Relaxed structures from a DFT study of Cl at the coincidence interface of Cu(111) with Al-terminated wurtzite AlN(0001)

They can include metastable forms and reference structures, such as a clean host or a free molecule. Learned potentials proposed many of the starting structures, and made any amorphous part.

A periodic cell (Al36ClCu90N36), relaxed in r2SCAN with the first 31 atoms held:
163
Lattice="8.849 2.1896 0 -6.3207 6.5687 0 0 0 24.834" pbc="T T T"
Al -0.415 1.695 21.163
Al 2.532 2.424 21.188
Al 5.483 3.158 21.188
Al -2.521 3.887 21.188
Al 0.422 4.62 21.188
Al 3.372 5.347 21.188
Al -4.635 6.074 21.163
Al -1.684 6.802 21.188
Al 1.267 7.54 21.163
N 2.532 8.752 21.696
N -2.098 2.185 21.773
N 0.848 2.913 21.769
N 1.684 5.836 21.773
N 4.638 6.561 21.769
N -3.369 7.286 21.773
N -0.419 8.024 21.769
N 3.796 3.643 21.854
N -1.261 5.103 21.875
Cu 6.308 2.039 23.657
Cu -1.423 2.164 23.677
Cu 3.806 2.225 23.672
Cu 1.15 2.269 23.657
Cu 2.563 4.343 23.672
Cu 5.019 4.361 23.672
Cu 1.365 6.432 23.677
Cu 3.929 6.621 23.657
Cu -3.725 6.712 23.677
Cu 2.532 8.752 23.653
Cu -0.07 4.348 23.751
Cu -2.51 4.449 23.751
Cu -1.202 6.512 23.751
Cu 5.042 1.442 0.895
Cu -0.019 1.451 0.851
Cu 2.501 1.488 0.876
Cu -1.272 3.618 0.931
Cu 3.795 3.641 0.898
Cu 6.309 3.596 0.877
Cu 1.268 3.662 0.893
Cu 0.029 5.832 0.931
Cu 2.578 5.839 0.875
Cu 5.077 5.82 0.894
Cu -5.043 5.851 0.85
Cu -2.538 5.852 0.932
Cu 1.279 8.001 0.851
Cu 1.263 0.712 2.938
Cu 7.588 2.901 2.937
Cu 2.531 7.285 2.937
Cu -2.53 2.895 2.962
Cu 0.006 2.9 2.956
Cu 2.528 2.905 2.951
Cu 5.057 2.902 2.951
Cu -3.795 5.091 2.956
Cu -1.262 5.093 2.972
Cu 1.274 5.096 2.963
Cu 3.796 5.095 2.951
Cu -2.533 7.289 2.964
Cu 0.001 7.288 2.956
Cu -1.267 2.175 5.008
Cu 1.265 2.168 5.003
Cu 3.795 2.175 5.005
Cu 6.32 2.174 5.003
Cu -2.532 4.362 5.022
Cu -0.002 4.358 5.021
Cu 2.528 4.354 5.004
Cu 5.048 4.362 5.005
Cu -3.791 6.549 5.01
Cu 1.258 6.547 5.008
Cu 3.786 6.55 5.004
Cu -1.264 6.55 5.023
Cu 2.526 8.74 4.995
Cu 2.54 1.441 7.047
Cu 6.302 3.637 7.045
Cu 2.521 5.798 7.046
Cu -0.006 1.442 7.051
Cu 5.053 1.44 7.071
Cu -1.273 3.635 7.09
Cu 1.262 3.621 7.07
Cu 3.787 3.626 7.068
Cu -5.058 5.814 7.052
Cu -2.526 5.814 7.092
Cu -0.01 5.809 7.09
Cu 5.047 5.815 7.071
Cu 1.256 8.002 7.05
Cu 1.279 0.709 9.06
Cu -2.551 2.897 9.128
Cu -0.001 2.895 9.124
Cu 2.54 2.889 9.124
Cu 5.04 2.909 9.123
Cu 7.56 2.906 9.06
Cu -3.802 5.074 9.128
Cu 1.259 5.065 9.128
Cu 3.772 5.067 9.123
Cu 2.515 7.247 9.062
Cu -2.524 7.281 9.131
Cu -0.013 7.274 9.124
Cu -1.272 5.081 9.201
Cu 6.243 2.165 11.147
Cu -1.322 2.237 11.155
Cu 1.296 2.22 11.152
Cu -3.709 6.54 11.163
Cu 1.215 6.461 11.157
Cu 3.813 6.474 11.152
Cu 3.777 2.163 11.289
Cu -0.016 4.324 11.326
Cu 5.05 4.342 11.283
Cu -2.555 4.367 11.332
Cu 2.525 4.355 11.287
Cu -1.245 6.549 11.328
Cl -6.32 6.568 11.672
Al 2.98 0.739 13.589
Al 0.84 2.934 13.592
Al 3.794 3.642 13.571
Al -4.19 4.369 13.592
Al 6.717 4.389 13.588
Al -1.261 5.101 13.601
Al 1.689 5.8 13.588
Al -0.434 8.004 13.592
Al 2.53 8.753 13.91
N 5.481 3.148 14.25
N -0.436 1.729 14.27
N 2.524 2.429 14.252
N -2.523 3.891 14.268
N 0.419 4.617 14.269
N 3.381 5.35 14.25
N -4.597 6.075 14.27
N -1.681 6.799 14.268
N 1.248 7.505 14.269
Al -0.429 1.727 16.18
Al 2.532 2.428 16.152
Al 5.478 3.156 16.151
Al -2.526 3.888 16.162
Al 0.423 4.614 16.163
Al 3.375 5.344 16.152
Al -4.602 6.07 16.18
Al -1.681 6.805 16.163
Al 1.246 7.512 16.18
N 2.531 8.752 16.727
N 0.852 2.918 16.78
N 3.795 3.643 16.766
N 6.733 4.376 16.779
N -1.261 5.102 16.777
N 1.691 5.821 16.779
N 4.639 6.555 16.779
N -3.36 7.3 16.779
N -0.426 8.025 16.779
Al 0.851 2.916 18.678
Al 3.796 3.643 18.662
Al 6.74 4.376 18.677
Al -1.261 5.103 18.67
Al 1.688 5.826 18.677
Al 4.638 6.557 18.677
Al -3.362 7.295 18.677
Al -0.424 8.025 18.677
Al 2.531 8.752 18.657
N -0.419 1.699 19.254
N 2.539 2.43 19.288
N 5.474 3.161 19.288
N -2.522 3.892 19.29
N 0.418 4.617 19.29
N 3.374 5.338 19.288
N -4.63 6.075 19.254
N -1.679 6.8 19.29
N 1.266 7.534 19.254

A periodic cell (Al36ClCu90N36), relaxed in r2SCAN with the first 31 atoms held:
163
Lattice="8.849 2.1896 0 -6.3207 6.5687 0 0 0 24.834" pbc="T T T"
Al -0.415 1.695 21.163
Al 2.532 2.424 21.188
Al 5.483 3.158 21.188
Al -2.521 3.887 21.188
Al 0.422 4.62 21.188
Al 3.372 5.347 21.188
Al -4.635 6.074 21.163
Al -1.684 6.802 21.188
Al 1.267 7.54 21.163
N 2.532 8.752 21.696
N -2.098 2.185 21.773
N 0.848 2.913 21.769
N 1.684 5.836 21.773
N 4.638 6.561 21.769
N -3.369 7.286 21.773
N -0.419 8.024 21.769
N 3.796 3.643 21.854
N -1.261 5.103 21.875
Cu 6.308 2.039 23.657
Cu -1.423 2.164 23.677
Cu 3.806 2.225 23.672
Cu 1.15 2.269 23.657
Cu 2.563 4.343 23.672
Cu 5.019 4.361 23.672
Cu 1.365 6.432 23.677
Cu 3.929 6.621 23.657
Cu -3.725 6.712 23.677
Cu 2.532 8.752 23.653
Cu -0.07 4.348 23.751
Cu -2.51 4.449 23.751
Cu -1.202 6.512 23.751
Cu -5.022 5.814 0.85
Cu 1.299 7.963 0.85
Cu 0.001 1.414 0.852
Cu 5.062 1.409 0.896
Cu 2.521 1.451 0.879
Cu -1.251 3.581 0.93
Cu 1.289 3.624 0.893
Cu 3.817 3.605 0.898
Cu 6.33 3.558 0.877
Cu -2.517 5.814 0.932
Cu 0.048 5.796 0.93
Cu 2.598 5.802 0.873
Cu 5.099 5.781 0.893
Cu 1.302 0.639 2.935
Cu 7.627 2.828 2.939
Cu 2.572 7.213 2.936
Cu -2.489 2.82 2.963
Cu 0.043 2.828 2.957
Cu 2.567 2.835 2.951
Cu 5.096 2.832 2.958
Cu -3.753 5.015 2.954
Cu -1.221 5.021 2.971
Cu 1.314 5.024 2.959
Cu 3.836 5.022 2.952
Cu -2.491 7.218 2.96
Cu 0.042 7.219 2.957
Cu -1.21 2.066 5.015
Cu 1.321 2.057 4.996
Cu 3.846 2.064 5.004
Cu 6.375 2.073 5.011
Cu 2.583 4.25 5.005
Cu -2.469 4.254 5.02
Cu 0.054 4.252 5.021
Cu 5.11 4.256 5.015
Cu -3.731 6.443 4.996
Cu -1.205 6.447 5.019
Cu 1.319 6.444 5.004
Cu 3.848 6.441 5.001
Cu 2.582 8.634 4.994
Cu -4.971 5.679 7.03
Cu 2.604 5.667 7.046
Cu 0.07 1.294 7.062
Cu 2.604 1.288 7.058
Cu 5.119 1.306 7.063
Cu -1.195 3.486 7.101
Cu 1.334 3.465 7.05
Cu 3.863 3.477 7.06
Cu 6.385 3.498 7.081
Cu -2.448 5.676 7.08
Cu 0.069 5.675 7.075
Cu 5.136 5.674 7.074
Cu 1.328 7.867 7.051
Cu 2.628 7.105 9.04
Cu 1.368 0.518 9.101
Cu 0.101 2.706 9.138
Cu 2.615 2.691 9.108
Cu 5.132 2.727 9.132
Cu 7.666 2.719 9.107
Cu -3.69 4.91 9.108
Cu 1.346 4.883 9.068
Cu 3.881 4.89 9.098
Cu -2.44 7.105 9.141
Cu 0.071 7.109 9.105
Cu -2.438 2.721 9.183
Cu -1.172 4.911 9.172
Cu 4.008 6.348 11.116
Cu 2.642 8.563 11.102
Cu 6.405 1.988 11.162
Cu 0.038 4.042 11.239
Cu 2.703 3.993 11.166
Cu -3.707 6.319 11.236
Cu -1.218 6.34 11.228
Cu -1.156 1.904 11.262
Cu 1.385 1.914 11.257
Cu 3.93 1.919 11.305
Cu 5.17 4.157 11.292
Cu -2.407 4.136 11.356
Cl 1.647 6.037 11.684
Al -0.032 0.086 13.61
Al 2.928 0.787 13.579
Al 5.845 1.521 13.595
Al -2.152 2.24 13.602
Al 0.81 2.953 13.586
Al 3.775 3.683 13.578
Al -4.208 4.439 13.587
Al -1.294 5.141 13.59
Al 1.669 5.9 13.916
N -4.664 6.133 14.244
N -0.46 1.767 14.269
N 2.5 2.483 14.257
N 5.446 3.212 14.27
N -2.548 3.939 14.27
N 0.387 4.652 14.27
N 3.384 5.396 14.266
N -1.708 6.847 14.254
N 1.224 7.631 14.279
Al -0.441 1.74 16.167
Al 2.513 2.462 16.154
Al 5.458 3.197 16.163
Al -2.543 3.924 16.164
Al 0.39 4.633 16.178
Al 3.386 5.377 16.173
Al -4.648 6.116 16.153
Al -1.701 6.842 16.154
Al 1.238 7.607 16.187
N 1.673 5.87 16.732
N -0.008 0.038 16.773
N 2.938 0.76 16.768
N 5.871 1.494 16.783
N -2.127 2.221 16.78
N 0.832 2.945 16.782
N 3.776 3.675 16.779
N -4.223 4.414 16.778
N -1.282 5.14 16.779
Al -0.003 0.017 18.673
Al 2.947 0.743 18.669
Al 5.885 1.476 18.679
Al -2.116 2.207 18.677
Al 0.84 2.932 18.679
Al 3.785 3.661 18.671
Al -4.218 4.393 18.677
Al -1.273 5.124 18.672
Al 1.678 5.851 18.66
N -0.428 1.72 19.265
N 2.53 2.445 19.288
N 5.466 3.18 19.29
N -2.53 3.91 19.291
N 0.413 4.637 19.281
N 3.362 5.36 19.279
N -4.635 6.094 19.263
N -1.69 6.819 19.29
N 1.255 7.55 19.253

A periodic cell (Al36ClCu90N36), relaxed in r2SCAN with the first 31 atoms held:
163
Lattice="8.849 2.1896 0 -6.3207 6.5687 0 0 0 24.834" pbc="T T T"
Al -0.415 1.695 21.163
Al 2.532 2.424 21.188
Al 5.483 3.158 21.188
Al -2.521 3.887 21.188
Al 0.422 4.62 21.188
Al 3.372 5.347 21.188
Al -4.635 6.074 21.163
Al -1.684 6.802 21.188
Al 1.267 7.54 21.163
N 2.532 8.752 21.696
N -2.098 2.185 21.773
N 0.848 2.913 21.769
N 1.684 5.836 21.773
N 4.638 6.561 21.769
N -3.369 7.286 21.773
N -0.419 8.024 21.769
N 3.796 3.643 21.854
N -1.261 5.103 21.875
Cu 6.308 2.039 23.657
Cu -1.423 2.164 23.677
Cu 3.806 2.225 23.672
Cu 1.15 2.269 23.657
Cu 2.563 4.343 23.672
Cu 5.019 4.361 23.672
Cu 1.365 6.432 23.677
Cu 3.929 6.621 23.657
Cu -3.725 6.712 23.677
Cu 2.532 8.752 23.653
Cu -0.07 4.348 23.751
Cu -2.51 4.449 23.751
Cu -1.202 6.512 23.751
Cu -0.045 1.49 0.849
Cu -5.067 5.887 0.848
Cu 2.474 1.524 0.873
Cu 5.018 1.478 0.895
Cu 6.283 3.633 0.878
Cu -1.297 3.658 0.931
Cu 1.247 3.698 0.895
Cu 3.771 3.676 0.899
Cu -2.563 5.89 0.927
Cu 0.006 5.87 0.933
Cu 2.554 5.877 0.878
Cu 5.05 5.856 0.894
Cu 1.255 8.039 0.852
Cu 1.211 0.787 2.935
Cu 7.538 2.973 2.937
Cu -3.846 5.166 2.947
Cu 2.482 7.358 2.937
Cu -2.579 2.967 2.957
Cu -0.042 2.974 2.955
Cu 2.483 2.975 2.957
Cu 5.008 2.971 2.958
Cu -1.311 5.168 2.968
Cu 1.23 5.166 2.965
Cu 3.748 5.162 2.95
Cu -2.584 7.363 2.961
Cu -0.047 7.36 2.958
Cu -0.078 0.084 4.995
Cu -1.337 2.277 5
Cu 1.194 2.275 5.003
Cu 3.725 2.275 5.021
Cu 6.249 2.276 5.011
Cu -2.609 4.471 5.004
Cu -0.071 4.468 5.016
Cu 2.46 4.462 5.012
Cu 4.984 4.467 5.003
Cu -3.869 6.658 5.003
Cu -1.337 6.658 5.021
Cu 1.19 6.652 5.01
Cu 3.717 6.652 4.994
Cu -0.1 1.571 7.043
Cu -1.378 3.775 7.043
Cu -5.157 5.941 7.04
Cu 2.435 1.577 7.066
Cu 4.963 1.573 7.094
Cu 1.172 3.77 7.063
Cu 3.709 3.768 7.062
Cu 6.216 3.768 7.059
Cu 2.433 5.95 7.062
Cu -2.634 5.962 7.076
Cu -0.102 5.958 7.086
Cu 4.953 5.957 7.063
Cu 1.157 8.134 7.066
Cu -0.135 3.074 9.047
Cu 1.146 0.855 9.072
Cu -2.667 3.078 9.113
Cu 2.432 3.068 9.091
Cu 4.939 3.073 9.137
Cu 7.458 3.065 9.089
Cu -3.93 5.242 9.124
Cu 3.678 5.249 9.127
Cu -1.412 5.259 9.126
Cu 1.15 5.259 9.129
Cu 2.399 7.431 9.101
Cu -0.134 7.439 9.177
Cu -2.656 7.45 9.155
Cu 8.696 2.317 11.107
Cu -1.489 2.358 11.119
Cu 3.72 2.369 11.23
Cu 6.219 2.384 11.245
Cu 2.448 4.631 11.214
Cu -0.234 4.718 11.175
Cu -3.912 6.695 11.165
Cu 3.637 6.774 11.237
Cu -2.689 4.548 11.284
Cu 4.91 4.575 11.294
Cu 1.114 6.765 11.281
Cu -1.441 6.797 11.364
Cl 0.927 2.686 11.683
Al 3.851 3.603 13.579
Al 6.749 4.31 13.587
Al -1.236 5.064 13.583
Al 1.734 5.781 13.593
Al 4.68 6.515 13.579
Al -3.291 7.245 13.593
Al -0.373 7.96 13.603
Al 2.561 8.666 13.613
Al 0.878 2.847 13.915
N -2.485 3.835 14.248
N -4.584 6.04 14.245
N -0.417 1.614 14.273
N 2.602 2.373 14.276
N 5.514 3.094 14.264
N 0.451 4.583 14.267
N 3.414 5.299 14.258
N -1.633 6.752 14.273
N 1.301 7.469 14.274
Al -0.419 1.639 16.183
Al 2.59 2.385 16.18
Al 5.506 3.119 16.159
Al -2.503 3.853 16.15
Al 0.443 4.603 16.175
Al 3.402 5.312 16.156
Al -4.602 6.043 16.154
Al -1.652 6.77 16.165
Al 1.291 7.494 16.17
N 0.872 2.876 16.733
N 3.827 3.616 16.78
N 6.758 4.344 16.778
N -1.242 5.068 16.778
N 1.717 5.794 16.782
N 4.663 6.529 16.768
N -3.337 7.254 16.78
N -0.395 7.99 16.78
N 2.559 8.708 16.773
Al 0.862 2.895 18.662
Al 3.812 3.628 18.672
Al 6.753 4.359 18.676
Al -1.25 5.084 18.671
Al 1.702 5.812 18.678
Al 4.652 6.542 18.67
Al -3.35 7.27 18.678
Al -0.407 8.005 18.677
Al 2.547 8.729 18.674
N -0.405 1.685 19.253
N 2.548 2.413 19.279
N 5.489 3.143 19.29
N -2.512 3.875 19.289
N 0.431 4.596 19.281
N 3.387 5.324 19.288
N -4.615 6.056 19.264
N -1.666 6.783 19.291
N 1.276 7.515 19.264

A periodic cell (Al36ClCu90N36), relaxed in r2SCAN with the first 31 atoms held:
163
Lattice="8.849 2.1896 0 -6.3207 6.5687 0 0 0 24.834" pbc="T T T"
Al -0.415 1.695 21.163
Al 2.532 2.424 21.188
Al 5.483 3.158 21.188
Al -2.521 3.887 21.188
Al 0.422 4.62 21.188
Al 3.372 5.347 21.188
Al -4.635 6.074 21.163
Al -1.684 6.802 21.188
Al 1.267 7.54 21.163
N 2.532 8.752 21.696
N -2.098 2.185 21.773
N 0.848 2.913 21.769
N 1.684 5.836 21.773
N 4.638 6.561 21.769
N -3.369 7.286 21.773
N -0.419 8.024 21.769
N 3.796 3.643 21.854
N -1.261 5.103 21.875
Cu 6.308 2.039 23.657
Cu -1.423 2.164 23.677
Cu 3.806 2.225 23.672
Cu 1.15 2.269 23.657
Cu 2.563 4.343 23.672
Cu 5.019 4.361 23.672
Cu 1.365 6.432 23.677
Cu 3.929 6.621 23.657
Cu -3.725 6.712 23.677
Cu 2.532 8.752 23.653
Cu -0.07 4.348 23.751
Cu -2.51 4.449 23.751
Cu -1.202 6.512 23.751
Cu -5.04 5.918 0.85
Cu -0.019 1.52 0.852
Cu 5.043 1.511 0.892
Cu 2.502 1.556 0.872
Cu -1.272 3.691 0.932
Cu 1.272 3.732 0.893
Cu 3.797 3.709 0.899
Cu 6.309 3.665 0.882
Cu -2.539 5.921 0.925
Cu 0.034 5.905 0.928
Cu 2.582 5.911 0.877
Cu 5.076 5.887 0.895
Cu 1.281 8.072 0.854
Cu 1.263 0.851 2.937
Cu 7.591 3.036 2.942
Cu 2.536 7.423 2.938
Cu -2.527 3.03 2.958
Cu 0.01 3.04 2.953
Cu 2.532 3.041 2.953
Cu 5.061 3.034 2.955
Cu -3.794 5.227 2.954
Cu -1.26 5.234 2.961
Cu 1.282 5.234 2.958
Cu 3.801 5.227 2.953
Cu -2.533 7.425 2.958
Cu 0.005 7.425 2.956
Cu 0.002 0.176 5.003
Cu -1.256 2.371 4.999
Cu 1.27 2.367 5.002
Cu 3.799 2.369 5.01
Cu 6.326 2.368 5.014
Cu -2.523 4.559 5.005
Cu 0.002 4.566 5.004
Cu 2.535 4.557 5.008
Cu 5.061 4.558 5.004
Cu -3.793 6.746 5.006
Cu 1.266 6.75 5.009
Cu 3.791 6.746 5.003
Cu -1.264 6.752 5.016
Cu 1.256 3.896 7.04
Cu 6.335 3.893 7.046
Cu 0.002 1.698 7.056
Cu 2.537 1.693 7.055
Cu 5.059 1.696 7.079
Cu -1.257 3.896 7.064
Cu 3.801 3.894 7.055
Cu -5.06 6.067 7.065
Cu -2.527 6.067 7.07
Cu -0.007 6.088 7.08
Cu 2.525 6.079 7.063
Cu 5.064 6.077 7.053
Cu 1.263 8.262 7.081
Cu 1.277 1.019 9.092
Cu 3.797 1.011 9.125
Cu -2.505 3.221 9.102
Cu 0.01 3.228 9.114
Cu 2.522 3.22 9.052
Cu 5.079 3.221 9.078
Cu 7.587 3.226 9.111
Cu -3.796 5.384 9.117
Cu 1.24 5.418 9.105
Cu 3.801 5.41 9.101
Cu 2.514 7.586 9.136
Cu -1.267 5.403 9.158
Cu -0.018 7.609 9.174
Cu 1.239 2.516 11.126
Cu 2.398 4.887 11.141
Cu 0.038 0.371 11.162
Cu -1.222 2.569 11.225
Cu 6.409 2.567 11.235
Cu 5.191 4.896 11.197
Cu -3.806 6.887 11.153
Cu 3.768 6.941 11.224
Cu -0.001 4.712 11.293
Cu -2.521 4.796 11.28
Cu -1.235 6.881 11.262
Cu 1.237 6.997 11.331
Cl 3.81 3.12 11.714
Al 0.798 2.823 13.598
Al 6.745 4.29 13.585
Al -1.27 5.035 13.581
Al 1.686 5.74 13.58
Al 4.652 6.473 13.577
Al -3.393 7.179 13.627
Al -0.37 7.925 13.592
Al 2.536 8.645 13.619
Al 3.789 3.528 13.92
N -1.682 6.749 14.243
N -0.433 1.597 14.261
N 2.479 2.312 14.287
N 5.514 3.057 14.282
N -2.522 3.806 14.257
N 0.416 4.536 14.25
N 3.374 5.267 14.262
N -4.637 5.968 14.278
N 1.284 7.432 14.279
Al -0.425 1.636 16.162
Al 2.497 2.344 16.188
Al 5.512 3.088 16.185
Al -2.526 3.831 16.154
Al 0.418 4.559 16.152
Al 3.368 5.306 16.173
Al -4.635 6.007 16.172
Al -1.681 6.755 16.153
Al 1.27 7.469 16.173
N 3.793 3.578 16.733
N 0.83 2.862 16.782
N 6.745 4.325 16.782
N -1.265 5.053 16.765
N 1.685 5.767 16.781
N 4.64 6.499 16.784
N -3.366 7.226 16.78
N -0.416 7.959 16.785
N 2.53 8.695 16.775
Al 0.841 2.886 18.679
Al 3.794 3.61 18.655
Al 6.745 4.349 18.678
Al -1.263 5.074 18.663
Al 1.684 5.797 18.678
Al 4.64 6.527 18.68
Al -3.365 7.256 18.678
Al -0.42 7.989 18.681
Al 2.531 8.722 18.674
N -0.421 1.672 19.266
N 2.537 2.401 19.277
N 5.473 3.133 19.279
N -2.521 3.865 19.289
N 0.415 4.59 19.29
N 3.373 5.306 19.282
N -4.63 6.044 19.264
N -1.68 6.771 19.291
N 1.265 7.503 19.265

A periodic cell (Al36ClCu90N36), relaxed in r2SCAN with the first 31 atoms held:
163
Lattice="8.849 2.1896 0 -6.3207 6.5687 0 0 0 24.834" pbc="T T T"
Al -0.415 1.695 21.163
Al 2.532 2.424 21.188
Al 5.483 3.158 21.188
Al -2.521 3.887 21.188
Al 0.422 4.62 21.188
Al 3.372 5.347 21.188
Al -4.635 6.074 21.163
Al -1.684 6.802 21.188
Al 1.267 7.54 21.163
N 2.532 8.752 21.696
N -2.098 2.185 21.773
N 0.848 2.913 21.769
N 1.684 5.836 21.773
N 4.638 6.561 21.769
N -3.369 7.286 21.773
N -0.419 8.024 21.769
N 3.796 3.643 21.854
N -1.261 5.103 21.875
Cu 6.308 2.039 23.657
Cu -1.423 2.164 23.677
Cu 3.806 2.225 23.672
Cu 1.15 2.269 23.657
Cu 2.563 4.343 23.672
Cu 5.019 4.361 23.672
Cu 1.365 6.432 23.677
Cu 3.929 6.621 23.657
Cu -3.725 6.712 23.677
Cu 2.532 8.752 23.653
Cu -0.07 4.348 23.751
Cu -2.51 4.449 23.751
Cu -1.202 6.512 23.751
Cu -0.088 1.491 0.846
Cu -5.111 5.887 0.849
Cu 2.434 1.524 0.872
Cu 4.976 1.476 0.894
Cu 6.239 3.633 0.874
Cu -1.339 3.658 0.93
Cu 1.206 3.698 0.899
Cu 3.731 3.676 0.901
Cu -2.608 5.888 0.924
Cu -0.037 5.867 0.935
Cu 2.513 5.875 0.882
Cu 5.007 5.855 0.892
Cu 1.212 8.037 0.851
Cu 1.129 0.79 2.93
Cu 7.454 2.973 2.931
Cu -3.929 5.165 2.944
Cu 2.398 7.356 2.933
Cu -2.662 2.967 2.953
Cu -0.124 2.974 2.956
Cu 2.401 2.978 2.961
Cu 4.927 2.971 2.957
Cu -1.394 5.166 2.966
Cu 1.148 5.164 2.97
Cu 3.667 5.162 2.956
Cu -2.665 7.363 2.96
Cu -0.129 7.356 2.958
Cu -1.462 2.275 4.994
Cu 1.074 2.278 5.005
Cu 3.605 2.277 5.023
Cu 6.127 2.272 5.006
Cu 8.651 2.273 4.979
Cu -2.728 4.469 5.002
Cu -0.193 4.467 5.016
Cu 2.341 4.463 5.023
Cu 4.86 4.465 5.008
Cu -3.992 6.661 4.995
Cu -1.457 6.657 5.022
Cu 1.073 6.652 5.015
Cu 3.594 6.657 4.992
Cu -0.26 1.566 7.024
Cu -1.529 3.763 7.046
Cu -5.327 5.959 7.041
Cu 2.272 1.584 7.072
Cu 4.799 1.575 7.093
Cu 1.013 3.772 7.068
Cu 3.541 3.767 7.091
Cu 6.05 3.758 7.053
Cu -2.801 5.965 7.05
Cu -0.251 5.957 7.083
Cu 2.284 5.956 7.071
Cu 4.786 5.959 7.052
Cu 1.004 8.138 7.06
Cu 0.932 0.872 9.092
Cu 3.454 0.871 9.14
Cu -2.864 3.064 9.081
Cu -0.309 3.051 9.06
Cu 2.21 3.078 9.139
Cu 7.255 3.065 9.077
Cu -4.15 5.266 9.091
Cu -1.598 5.259 9.066
Cu 0.968 5.26 9.13
Cu 2.201 7.439 9.12
Cu 4.726 3.061 9.16
Cu 3.479 5.256 9.152
Cu -0.32 7.444 9.155
Cu -1.655 2.315 11.095
Cu 0.909 2.336 11.133
Cu -3.127 4.531 11.143
Cu 8.469 2.402 11.153
Cu -4.209 6.746 11.236
Cu 0.912 6.804 11.241
Cu 3.364 2.413 11.306
Cu 5.965 2.403 11.258
Cu 4.693 4.539 11.273
Cu 2.171 4.553 11.26
Cu 3.334 6.756 11.299
Cu -1.707 6.955 11.258
Cl -0.894 4.745 11.701
Al 0.994 2.851 13.62
Al 3.896 3.592 13.598
Al -4.127 4.314 13.579
Al 6.817 4.276 13.6
Al 1.823 5.784 13.589
Al -6.206 6.504 13.595
Al -3.26 7.248 13.586
Al -0.313 7.955 13.597
Al -1.147 5.015 13.92
N -0.32 1.655 14.236
N 2.654 2.364 14.281
N 5.569 3.078 14.271
N -2.454 3.796 14.271
N 0.577 4.552 14.295
N 3.484 5.29 14.275
N -4.522 6.025 14.253
N -1.584 6.749 14.269
N 1.368 7.48 14.259
Al -0.348 1.66 16.151
Al 2.612 2.384 16.17
Al 5.548 3.11 16.164
Al -2.481 3.822 16.177
Al 0.535 4.567 16.192
Al 3.447 5.308 16.165
Al -4.561 6.038 16.157
Al -1.618 6.784 16.179
Al 1.338 7.495 16.162
N -1.191 5.055 16.734
N -2.038 2.135 16.777
N 0.922 2.864 16.782
N 3.865 3.607 16.781
N -4.149 4.338 16.783
N 1.766 5.801 16.79
N -6.251 6.528 16.76
N -3.3 7.252 16.784
N -0.351 7.982 16.782
Al -2.067 2.161 18.676
Al 0.887 2.888 18.68
Al 3.834 3.623 18.672
Al -4.177 4.351 18.679
Al -1.223 5.079 18.657
Al 1.728 5.813 18.682
Al -6.281 6.543 18.665
Al -3.33 7.269 18.68
Al -0.382 8.002 18.679
N -0.385 1.681 19.263
N 2.574 2.409 19.29
N 5.51 3.14 19.289
N -2.486 3.872 19.281
N 0.452 4.597 19.28
N 3.409 5.32 19.292
N -4.597 6.056 19.264
N -1.644 6.776 19.283
N 1.299 7.516 19.264
